Relaxed structures from a DFT study of an O vacancy near the interface of SiO2 on the polar faces of GaN

They can include metastable forms and reference structures, such as a clean host or a free molecule. Learned potentials proposed many of the starting structures, and made any amorphous part.

A periodic cell (Ga79H6N75O72Si33), relaxed in r2SCAN:
265
Lattice="11.4786 0 0 -0.4415 11.4701 0 0.483 -0.349 25.1699" pbc="T T T"
N 8.429 7.182 0.446
N 2.257 8.835 0.431
N 4.555 11.099 0.588
N 9.347 4.17 0.681
N 6.21 4.86 0.731
N 3.183 5.713 0.718
N 0.086 6.462 0.72
N 5.37 7.989 0.682
N 1.869 0.456 0.803
N 0.974 3.455 0.837
N 10.676 9.553 0.809
N 7.684 10.327 0.807
N 10.276 1.175 0.892
N 7.161 1.905 0.879
N 4.072 2.698 0.938
Ga 7.977 5.421 1.246
Ga 10.215 7.721 1.235
Ga 4.036 9.333 1.214
Ga 1.844 7.043 1.275
Ga 7.167 8.521 1.301
Ga 0.992 10.089 1.312
Ga 6.725 0.091 1.37
Ga 3.687 0.865 1.351
Ga 8.938 2.42 1.426
Ga 2.729 3.972 1.436
Ga 11.086 4.721 1.363
Ga 4.96 6.178 1.373
Ga 0.534 1.686 1.48
Ga 5.84 3.164 1.512
Ga 9.412 10.871 1.474
N 8.021 5.476 3.243
N 10.212 7.752 3.227
N 4.056 9.295 3.213
N 6.715 0.099 3.331
N 3.646 0.87 3.324
N 11.112 4.701 3.317
N 4.948 6.229 3.314
N 1.863 7.019 3.251
N 7.155 8.51 3.258
N 0.987 10.052 3.272
N 0.55 1.657 3.404
N 8.911 2.421 3.375
N 5.83 3.169 3.426
N 2.735 3.953 3.367
N 9.377 10.823 3.397
Ga 0.081 6.502 3.904
Ga 8.471 7.239 3.932
Ga 5.379 8.022 3.916
Ga 2.313 8.787 3.925
Ga 10.7 9.516 3.932
Ga 1.88 0.358 3.96
Ga 10.249 1.15 4.002
Ga 7.152 1.88 4.004
Ga 4.052 2.657 4.007
Ga 0.968 3.454 3.998
Ga 9.339 4.221 3.96
Ga 6.28 4.972 3.982
Ga 3.18 5.744 3.963
Ga 7.595 10.29 3.957
Ga 4.509 11.056 3.959
N 1.87 0.355 5.914
N 10.244 1.139 5.945
N 7.135 1.892 5.942
N 0.974 3.44 5.933
N 9.342 4.221 5.913
N 6.27 4.97 5.935
N 3.193 5.726 5.916
N 0.09 6.495 5.879
N 8.473 7.25 5.901
N 5.392 8.012 5.892
N 2.318 8.778 5.887
N 10.705 9.523 5.889
N 7.593 10.294 5.913
N 4.51 11.06 5.928
N 4.052 2.662 5.958
Ga 0.551 1.645 6.539
Ga 8.901 2.428 6.533
Ga 11.119 4.708 6.542
Ga 1.863 6.994 6.53
Ga 10.238 7.755 6.549
Ga 0.986 10.041 6.535
Ga 9.372 10.796 6.521
Ga 6.723 0.106 6.569
Ga 3.626 0.871 6.571
Ga 5.824 3.188 6.583
Ga 2.732 3.952 6.586
Ga 8.02 5.48 6.594
Ga 4.95 6.237 6.593
Ga 7.15 8.519 6.566
Ga 4.078 9.272 6.563
N 6.736 0.118 8.531
N 3.624 0.874 8.543
N 0.556 1.632 8.483
N 8.881 2.432 8.46
N 5.816 3.201 8.541
N 2.722 3.945 8.538
N 11.126 4.684 8.49
N 1.874 6.981 8.474
N 10.231 7.761 8.527
N 7.154 8.528 8.539
N 4.091 9.263 8.538
N 0.993 10.036 8.499
N 9.388 10.79 8.472
N 8.006 5.479 8.559
N 4.954 6.229 8.567
Ga 10.223 1.152 9.002
Ga 1.843 0.346 9.145
Ga 9.353 4.191 9.133
Ga 0.113 6.468 9.086
Ga 2.301 8.745 9.136
Ga 10.719 9.548 9.143
Ga 4.529 11.065 9.11
Ga 7.139 1.93 9.171
Ga 4.056 2.691 9.166
Ga 0.962 3.405 9.18
Ga 3.18 5.719 9.217
Ga 8.455 7.251 9.196
Ga 5.421 7.988 9.227
Ga 7.636 10.312 9.164
Ga 6.253 4.955 9.284
N 10.189 1.171 10.881
N 0.112 6.471 11.01
N 7.113 1.948 11.124
N 4.036 2.674 11.123
N 9.349 4.181 11.053
N 3.175 5.696 11.149
N 2.322 8.729 11.078
N 7.702 10.344 11.119
N 4.521 11.068 11.114
N 1.843 0.327 11.161
N 0.925 3.347 11.155
N 8.46 7.266 11.213
N 10.772 9.536 11.195
N 6.243 4.945 11.292
N 5.448 8.004 11.261
Ga 3.62 0.89 11.521
Ga 10.276 7.723 11.506
Ga 4.068 9.267 11.549
Ga 6.767 0.148 11.692
Ga 0.411 1.536 11.681
Ga 8.91 2.409 11.685
Ga 11.11 4.695 11.679
Ga 9.499 10.915 11.654
Ga 8.058 5.421 11.82
Ga 1.843 6.947 11.843
Ga 5.773 3.137 11.919
Ga 2.684 3.923 11.876
Ga 7.214 8.617 11.92
Ga 1.085 10.001 11.881
Ga 4.891 6.207 11.955
O 11.079 0.361 13.148
H 2.605 3.874 13.397
O 11.131 5.113 13.439
H 1.664 6.993 13.356
O 6.716 0.024 13.47
O 9.149 2.122 13.47
O 8.448 5.213 13.572
O 1.657 9.886 13.606
O 5.407 2.775 13.682
O 7.341 9.04 13.704
O 4.743 6.203 13.788
Si 9.985 0.987 14.241
Si 9.844 5.284 14.366
Si 7.14 10.503 14.388
O 8.624 11.175 14.669
O 3.318 8.13 14.817
Si 2.567 9.573 14.881
O 3.716 10.731 14.954
Si 3.877 6.629 15.068
Si 4.975 2.755 15.216
O 9.886 6.739 15.178
O 2.685 5.557 15.406
O 10.767 1.651 15.497
O 3.374 2.96 15.461
O 9.922 4.178 15.542
O 6.268 10.474 15.77
O 7.446 6.184 15.87
O 5.384 1.361 15.984
O 5.603 4.113 15.96
Si 4.833 11.198 16.038
Si 2.463 4.117 16.145
Si 10.872 3.092 16.24
O 0.923 3.615 16.212
Si 8.781 7.051 16.3
O 1.756 9.592 16.264
O 4.783 6.7 16.474
Si 6.834 4.883 16.598
O 8.588 8.638 16.562
O 10.77 10.147 16.783
O 7.803 3.711 17.072
Si 9.318 9.826 17.407
Si 0.718 9.736 17.457
O 4.368 10.586 17.493
O 8.392 11.139 17.613
O 10.228 2.914 17.748
O 2.974 4.301 17.665
O 9.139 6.408 17.773
Si 5.188 6.865 18.017
O 6.596 5.796 18.191
O 0.564 8.293 18.199
Si 8.716 3.14 18.287
O 5.676 8.358 18.345
O 1.225 10.876 18.496
Si 5.096 9.861 18.752
O 8.028 1.807 18.874
O 9.628 9.354 18.933
Si 8.108 0.191 18.984
Si 2.866 5.145 19.023
Si 8.227 5.886 18.988
O 4.116 6.232 19.029
O 1.492 5.994 19.07
O 6.272 10.882 19.168
O 8.591 4.364 19.38
Si 0.845 7.4 19.521
Si 1.537 0.024 19.999
O 1.886 1.605 20.029
O 4.137 9.516 19.995
O 2.957 4.11 20.233
O 8.977 -0.177 20.3
O 8.323 6.856 20.256
Si 9.732 10.214 20.32
O 10.975 7.038 20.372
O 1.885 8.212 20.432
O 11.082 11.072 20.503
Si 2.886 9.351 21.003
O 2.123 10.774 21.018
Si 2.603 2.729 21.065
Si 9.61 7.417 21.153
O 9.553 9.017 21.389
O 4.122 2.204 21.471
O 5.33 -0.016 22.293
O 3.223 8.869 22.512
O 9.48 6.711 22.617
Si 4.837 1.453 22.707
O 5.709 8.936 23.41
O 6.049 2.19 23.519
O 4.865 4.409 23.51
O 10.978 4.652 23.511
O 1.052 7.639 23.513
O 9.771 2.234 23.578
O 8.316 4.4 23.619
O 2.29 5.022 23.553
O 6.917 6.542 23.626
O 1.077 1.172 23.704
O 7.756 -0.275 23.771
O 3.647 1.06 23.826
O 4.244 6.867 23.794
O 8.326 8.612 23.757
Si 2.233 8.679 23.801
O 1.604 10.19 23.83
O 9.88 10.643 23.792
Ga 5.563 10.683 23.769
Ga 0.737 5.883 23.939
Si 8.477 7.017 23.865
Si 9.753 3.767 24.028
Ga 6.562 3.953 23.953
Ga 10.816 0.882 24.092
Si 3.741 5.347 24.097
Si 5.69 7.533 24.086
Si 2.291 0.274 24.205
Si 8.416 10.142 24.206
H 7.611 1.524 25.022
H 1.474 3.055 24.982
H 11.105 9.324 24.962
H 4.616 2.363 25.09

A periodic cell (Ga79H6N75O72Si33, charge +1, net moment 1 μB), relaxed in r2SCAN:
265
Lattice="11.4786 0 0 -0.4415 11.4701 0 0.483 -0.349 25.1699" pbc="T T T"
N 2.26 8.832 0.44
N 8.431 7.178 0.454
N 4.556 11.095 0.597
N 9.35 4.167 0.692
N 6.213 4.858 0.745
N 3.184 5.709 0.727
N 0.088 6.46 0.727
N 5.37 7.984 0.69
N 1.87 0.454 0.806
N 0.976 3.452 0.847
N 10.678 9.55 0.814
N 7.685 10.322 0.815
N 10.278 1.171 0.898
N 7.163 1.901 0.888
N 4.073 2.697 0.951
Ga 10.217 7.718 1.235
Ga 4.038 9.329 1.218
Ga 7.98 5.418 1.251
Ga 1.846 7.04 1.277
Ga 7.168 8.517 1.302
Ga 0.994 10.087 1.312
Ga 6.727 0.088 1.373
Ga 3.687 0.863 1.352
Ga 8.94 2.416 1.428
Ga 2.73 3.97 1.442
Ga 11.088 4.719 1.367
Ga 4.96 6.175 1.378
Ga 0.535 1.682 1.483
Ga 5.842 3.16 1.518
Ga 9.413 10.868 1.476
N 10.213 7.75 3.232
N 4.056 9.293 3.221
N 6.715 0.095 3.337
N 3.646 0.867 3.329
N 11.113 4.699 3.324
N 8.022 5.474 3.251
N 4.947 6.226 3.321
N 1.863 7.017 3.258
N 7.155 8.507 3.264
N 0.987 10.049 3.276
N 0.551 1.654 3.409
N 8.912 2.418 3.381
N 5.83 3.166 3.434
N 2.735 3.951 3.376
N 9.377 10.82 3.402
Ga 0.081 6.5 3.903
Ga 8.472 7.237 3.932
Ga 5.38 8.019 3.917
Ga 2.313 8.785 3.925
Ga 10.701 9.513 3.93
Ga 1.881 0.356 3.96
Ga 10.249 1.147 4.001
Ga 7.152 1.876 4.004
Ga 4.051 2.654 4.008
Ga 0.968 3.451 3.998
Ga 9.339 4.218 3.96
Ga 6.28 4.969 3.982
Ga 3.18 5.742 3.964
Ga 7.596 10.287 3.956
Ga 4.509 11.054 3.959
N 1.87 0.353 5.918
N 10.243 1.136 5.948
N 7.133 1.889 5.945
N 0.973 3.438 5.935
N 9.341 4.219 5.915
N 6.268 4.968 5.938
N 3.192 5.725 5.92
N 0.088 6.494 5.883
N 8.472 7.249 5.906
N 5.391 8.01 5.897
N 2.317 8.777 5.892
N 10.705 9.521 5.892
N 7.592 10.292 5.917
N 4.509 11.058 5.934
N 4.05 2.66 5.962
Ga 0.55 1.643 6.534
Ga 8.899 2.426 6.529
Ga 11.118 4.705 6.538
Ga 1.862 6.991 6.527
Ga 10.237 7.754 6.545
Ga 0.984 10.04 6.532
Ga 9.372 10.794 6.516
Ga 6.723 0.104 6.567
Ga 3.625 0.87 6.569
Ga 5.824 3.186 6.578
Ga 2.73 3.951 6.583
Ga 8.019 5.478 6.59
Ga 4.949 6.234 6.59
Ga 7.149 8.517 6.563
Ga 4.077 9.27 6.56
N 6.736 0.115 8.534
N 3.622 0.874 8.548
N 0.553 1.63 8.481
N 8.878 2.431 8.456
N 5.816 3.2 8.538
N 2.718 3.946 8.538
N 11.125 4.681 8.488
N 1.873 6.98 8.473
N 10.229 7.76 8.531
N 7.152 8.528 8.54
N 4.087 9.261 8.542
N 0.989 10.036 8.501
N 9.385 10.788 8.471
N 8.004 5.478 8.557
N 4.952 6.226 8.568
Ga 10.219 1.153 8.994
Ga 1.837 0.346 9.135
Ga 9.351 4.19 9.129
Ga 0.114 6.462 9.076
Ga 2.293 8.742 9.129
Ga 10.715 9.549 9.134
Ga 4.53 11.065 9.098
Ga 7.137 1.93 9.167
Ga 4.056 2.698 9.158
Ga 0.959 3.402 9.176
Ga 3.177 5.718 9.217
Ga 8.449 7.248 9.186
Ga 5.421 7.983 9.216
Ga 7.636 10.311 9.163
Ga 6.253 4.951 9.278
N 10.186 1.17 10.872
N 9.346 4.181 11.047
N 0.111 6.47 11
N 7.108 1.947 11.119
N 4.036 2.676 11.117
N 2.316 8.731 11.073
N 7.701 10.344 11.118
N 4.515 11.066 11.112
N 1.84 0.328 11.155
N 0.921 3.345 11.152
N 3.168 5.697 11.152
N 8.457 7.268 11.207
N 10.768 9.536 11.196
N 6.241 4.947 11.283
N 5.445 8.007 11.253
Ga 10.271 7.721 11.447
Ga 3.617 0.892 11.46
Ga 4.064 9.262 11.494
Ga 6.768 0.151 11.695
Ga 0.405 1.537 11.672
Ga 8.907 2.41 11.678
Ga 11.105 4.693 11.677
Ga 9.496 10.919 11.65
Ga 8.056 5.42 11.816
Ga 1.836 6.947 11.846
Ga 5.774 3.139 11.92
Ga 2.68 3.921 11.876
Ga 7.212 8.619 11.922
Ga 1.082 10.004 11.884
Ga 4.89 6.205 11.95
O 11.081 0.362 13.134
H 2.601 3.847 13.394
O 11.13 5.131 13.429
H 1.638 7.024 13.354
O 6.705 0.013 13.467
O 9.151 2.12 13.459
O 8.447 5.221 13.564
O 1.683 9.914 13.594
O 5.412 2.773 13.676
O 7.337 9.036 13.703
O 4.761 6.21 13.777
Si 9.987 0.986 14.233
Si 9.843 5.292 14.362
Si 7.138 10.5 14.389
O 8.628 11.17 14.645
O 3.333 8.142 14.778
Si 2.579 9.581 14.878
O 3.722 10.741 14.961
Si 3.886 6.64 15.051
Si 4.98 2.761 15.214
O 9.887 6.744 15.174
O 3.377 2.969 15.445
O 2.685 5.569 15.361
O 10.771 1.651 15.484
O 9.921 4.176 15.525
O 6.274 10.482 15.773
O 7.448 6.187 15.863
O 5.39 1.369 15.984
O 5.607 4.121 15.95
Si 4.839 11.207 16.046
Si 2.461 4.134 16.108
Si 10.874 3.096 16.227
O 0.924 3.622 16.184
Si 8.782 7.055 16.298
O 1.762 9.574 16.257
O 4.776 6.711 16.462
Si 6.841 4.884 16.592
O 8.59 8.642 16.56
O 10.779 10.134 16.779
O 7.809 3.711 17.063
Si 9.326 9.824 17.408
Si 0.725 9.715 17.453
O 4.374 10.593 17.5
O 2.97 4.342 17.623
O 8.405 11.14 17.609
O 10.235 2.919 17.735
O 9.14 6.411 17.769
Si 5.195 6.872 18.003
O 6.596 5.797 18.181
O 0.571 8.273 18.195
Si 8.722 3.142 18.278
O 5.689 8.362 18.331
O 1.229 10.851 18.502
Si 5.109 9.861 18.752
O 8.036 1.808 18.865
O 9.639 9.354 18.935
Si 8.119 0.194 18.979
Si 2.87 5.164 18.995
Si 8.23 5.886 18.985
O 4.117 6.247 19.017
O 1.489 5.982 19.098
O 6.283 10.884 19.166
O 8.593 4.364 19.372
Si 0.843 7.395 19.53
Si 1.54 -0.015 20.009
O 4.157 9.504 19.998
O 1.895 1.571 20.072
Si 3.292 2.459 20.172
O 2.964 4.069 20.172
O 8.988 -0.17 20.296
O 8.322 6.853 20.255
Si 9.731 10.209 20.325
O 10.974 7.044 20.38
O 1.893 8.206 20.43
O 11.089 11.058 20.519
Si 2.904 9.331 21.005
O 2.145 10.757 21.019
Si 9.604 7.415 21.158
O 9.539 9.016 21.393
O 4.149 2.236 21.525
O 5.326 -0.017 22.312
O 3.232 8.853 22.516
O 9.478 6.707 22.621
Si 4.851 1.452 22.741
O 5.707 8.926 23.417
O 6.062 2.186 23.549
O 4.872 4.401 23.525
O 10.983 4.646 23.522
O 1.059 7.634 23.522
O 9.768 2.231 23.592
O 8.322 4.406 23.634
O 2.289 5.002 23.567
O 6.915 6.533 23.636
O 1.078 1.174 23.705
O 7.759 -0.282 23.779
O 3.645 1.075 23.838
O 4.241 6.857 23.802
O 8.326 8.604 23.768
Si 2.24 8.675 23.804
O 1.619 10.19 23.83
O 9.884 10.637 23.802
Ga 5.569 10.671 23.777
Ga 0.743 5.878 23.943
Si 8.477 7.008 23.87
Si 9.757 3.765 24.038
Ga 6.569 3.958 23.967
Ga 10.819 0.878 24.094
Si 3.741 5.334 24.101
Si 5.688 7.524 24.092
Si 2.292 0.277 24.205
Si 8.42 10.135 24.211
H 7.61 1.523 25.031
H 1.476 3.055 24.993
H 11.106 9.322 24.967
H 4.618 2.368 25.103

A periodic cell (Ga79H6N75O72Si33), relaxed in r2SCAN:
265
Lattice="11.4786 0 0 -0.4415 11.4701 0 0.483 -0.349 25.1699" pbc="T T T"
N 2.313 8.867 0.431
N 8.468 7.225 0.51
N 4.606 11.132 0.617
N 9.388 4.202 0.7
N 6.258 4.9 0.74
N 3.226 5.75 0.72
N 0.122 6.5 0.718
N 5.42 8.026 0.692
N 1.909 0.494 0.831
N 1.017 3.49 0.846
N 10.725 9.589 0.821
N 7.735 10.368 0.844
N 10.325 1.207 0.906
N 7.209 1.942 0.896
N 4.122 2.74 0.962
Ga 4.081 9.362 1.219
Ga 8.022 5.453 1.265
Ga 1.885 7.082 1.261
Ga 10.264 7.76 1.252
Ga 7.208 8.565 1.329
Ga 1.044 10.119 1.308
Ga 6.775 0.131 1.391
Ga 3.732 0.904 1.359
Ga 8.988 2.451 1.437
Ga 2.771 4.012 1.437
Ga 11.128 4.76 1.362
Ga 5.005 6.217 1.371
Ga 0.575 1.724 1.495
Ga 5.892 3.205 1.52
Ga 9.467 10.908 1.496
N 1.905 7.069 3.244
N 10.258 7.8 3.242
N 4.1 9.337 3.218
N 6.764 0.14 3.348
N 3.688 0.91 3.334
N 11.153 4.744 3.321
N 8.068 5.516 3.255
N 4.996 6.275 3.311
N 7.199 8.557 3.281
N 1.03 10.096 3.273
N 0.592 1.698 3.417
N 8.962 2.457 3.389
N 5.88 3.21 3.434
N 2.774 3.997 3.369
N 9.427 10.867 3.418
Ga 3.223 5.795 3.94
Ga 0.126 6.546 3.898
Ga 8.515 7.281 3.937
Ga 5.423 8.069 3.921
Ga 2.356 8.838 3.924
Ga 10.751 9.563 3.946
Ga 1.919 0.399 3.965
Ga 10.297 1.19 4.027
Ga 7.203 1.92 4.012
Ga 4.096 2.701 3.997
Ga 1.006 3.494 3.996
Ga 9.381 4.259 3.964
Ga 6.326 5.017 3.979
Ga 7.647 10.334 3.976
Ga 4.556 11.097 3.958
N 1.903 0.403 5.92
N 7.189 1.932 5.949
N 4.093 2.713 5.945
N 1.005 3.482 5.93
N 9.377 4.26 5.917
N 6.316 5.022 5.928
N 3.239 5.789 5.886
N 0.134 6.546 5.87
N 8.513 7.295 5.901
N 5.437 8.071 5.892
N 2.359 8.85 5.886
N 10.754 9.58 5.902
N 7.648 10.341 5.931
N 4.558 11.108 5.921
N 10.296 1.182 5.975
Ga 3.665 0.912 6.545
Ga 2.767 4.018 6.537
Ga 11.152 4.758 6.521
Ga 1.914 7.06 6.498
Ga 10.277 7.812 6.536
Ga 6.768 0.145 6.573
Ga 0.601 1.691 6.57
Ga 8.952 2.467 6.552
Ga 5.874 3.234 6.553
Ga 8.065 5.529 6.597
Ga 4.996 6.294 6.566
Ga 7.197 8.566 6.575
Ga 4.122 9.329 6.569
Ga 1.024 10.098 6.569
Ga 9.423 10.84 6.56
N 1.935 7.066 8.426
N 6.777 0.152 8.528
N 3.66 0.921 8.494
N 0.616 1.691 8.539
N 8.938 2.461 8.486
N 5.864 3.242 8.499
N 2.745 4.039 8.474
N 11.142 4.745 8.463
N 5.005 6.295 8.529
N 10.266 7.82 8.488
N 7.206 8.576 8.541
N 4.137 9.332 8.541
N 1.025 10.108 8.544
N 9.439 10.834 8.514
N 8.049 5.526 8.564
Ga 4.066 2.749 9.049
Ga 0.164 6.549 8.998
Ga 10.277 1.183 9.056
Ga 7.174 1.956 9.146
Ga 0.999 3.513 9.133
Ga 9.384 4.231 9.141
Ga 2.347 8.814 9.139
Ga 4.558 11.147 9.123
Ga 1.933 0.405 9.199
Ga 6.275 5.002 9.232
Ga 3.23 5.801 9.165
Ga 8.518 7.307 9.209
Ga 5.47 8.049 9.214
Ga 10.754 9.562 9.213
Ga 7.677 10.355 9.195
N 4.001 2.785 10.929
N 0.227 6.549 10.865
N 10.277 1.191 10.962
N 7.136 1.961 11.094
N 0.938 3.511 11.144
N 9.369 4.206 11.085
N 3.242 5.804 11.087
N 2.379 8.828 11.085
N 7.732 10.383 11.142
N 4.536 11.175 11.093
N 6.225 4.973 11.237
N 8.51 7.298 11.193
N 5.488 8.075 11.235
N 10.796 9.499 11.224
N 1.948 0.431 11.28
Ga 0.524 1.68 11.513
Ga 4.132 9.369 11.494
Ga 11.111 4.877 11.601
Ga 6.794 0.17 11.743
Ga 3.77 1.076 11.736
Ga 8.932 2.417 11.714
Ga 5.734 3.139 11.714
Ga 10.355 7.623 11.671
Ga 9.526 10.889 11.745
Ga 2.749 4.043 11.765
Ga 8.023 5.468 11.758
Ga 1.903 7.03 11.779
Ga 7.261 8.642 11.937
Ga 1.082 10.051 11.908
Ga 4.93 6.289 11.951
O 10.633 6.047 13.066
O 4.867 2.053 13.186
O 10.691 0.01 13.347
H 2.719 3.947 13.284
H 1.687 6.945 13.285
O 8.829 1.899 13.444
O 6.036 11.22 13.449
O 8.162 5.33 13.545
O 1.459 9.747 13.64
O 7.329 8.949 13.745
O 4.833 6.333 13.777
Si 9.584 5.584 14.237
Si 9.662 0.824 14.324
Si 6.894 10.337 14.49
Si 4.928 2.445 14.788
O 6.062 3.622 14.845
O 3.273 8.13 14.83
O 10.074 4.228 14.942
Si 2.332 9.45 14.946
O 8.219 11.181 14.969
Si 3.941 6.672 15.083
O 3.335 10.72 15.124
O 2.761 5.534 15.223
O 3.484 2.967 15.286
O 9.593 6.83 15.273
O 10.518 1.644 15.438
O 0.933 3.486 15.57
O 5.371 1.224 15.733
Si 2.425 4.069 15.833
O 5.873 10.2 15.767
Si 10.85 3.168 15.884
O 7.356 5.796 16.026
Si 4.582 11.141 16.07
Si 6.774 4.268 16.153
O 1.41 9.271 16.247
Si 8.481 6.919 16.433
O 4.758 6.726 16.526
O 7.892 3.245 16.701
O 8.074 8.477 16.669
O 10.415 9.73 16.886
O 5.613 4.384 17.285
O 10.346 3.317 17.439
O 2.508 4.207 17.41
Si 0.416 9.364 17.491
Si 8.917 9.594 17.513
O 4.092 11.038 17.608
O 7.993 10.91 17.739
Si 5.264 5.877 17.842
O 9.107 6.452 17.851
Si 8.823 3.163 18.038
O 0.475 7.946 18.305
O 0.912 10.561 18.482
O 6.598 6.375 18.678
O 8.575 1.781 18.825
Si 2.778 4.738 18.888
O 4.064 5.734 18.908
Si 7.944 0.306 19.041
O 9.276 9.136 19.032
O 8.375 4.335 19.08
Si 8.143 5.944 19.055
Si 4.757 0.004 19.165
O 6.347 0.373 19.244
O 1.5 5.62 19.366
Si 1.021 7.152 19.623
O 3.092 3.38 19.686
Si 0.743 11.163 19.982
O 1.87 1.153 20.109
Si 3.374 1.834 20.1
O 3.901 10.135 20.053
O 2.325 7.944 20.172
Si 9.4 10.089 20.346
O 10.646 11.13 20.338
O 8.624 6.609 20.445
O 8.099 11.049 20.375
O 11.272 7.058 20.701
Si 2.806 9.297 20.926
O 1.479 10.218 21.061
Si 9.798 7.346 21.295
O 4.103 2.114 21.532
O 9.553 8.945 21.47
O 5.357 -0.004 22.372
O 3.231 8.864 22.44
Si 4.883 1.468 22.776
O 9.667 6.749 22.823
O 5.732 8.957 23.414
O 6.1 2.233 23.537
O 4.909 4.434 23.524
O 11.075 4.595 23.542
O 1.096 7.681 23.537
O 9.788 2.233 23.619
O 8.375 4.42 23.63
O 2.329 5.068 23.556
O 1.126 1.2 23.72
O 6.987 6.563 23.657
O 7.807 -0.241 23.811
O 4.301 6.895 23.8
O 8.33 8.644 23.817
Si 2.295 8.71 23.772
Ga 5.623 10.691 23.813
O 9.931 10.657 23.82
O 3.697 1.123 23.902
Ga 0.76 5.918 23.923
Si 8.54 7.059 23.938
O 1.716 10.235 23.852
Si 9.802 3.774 24.044
Ga 6.615 4.003 23.956
Ga 10.867 0.9 24.102
Si 3.782 5.378 24.093
Si 5.749 7.557 24.091
Si 2.342 0.318 24.238
Si 8.465 10.175 24.242
H 7.664 1.559 25.039
H 1.509 3.092 24.992
H 11.146 9.356 24.974
H 4.664 2.411 25.116
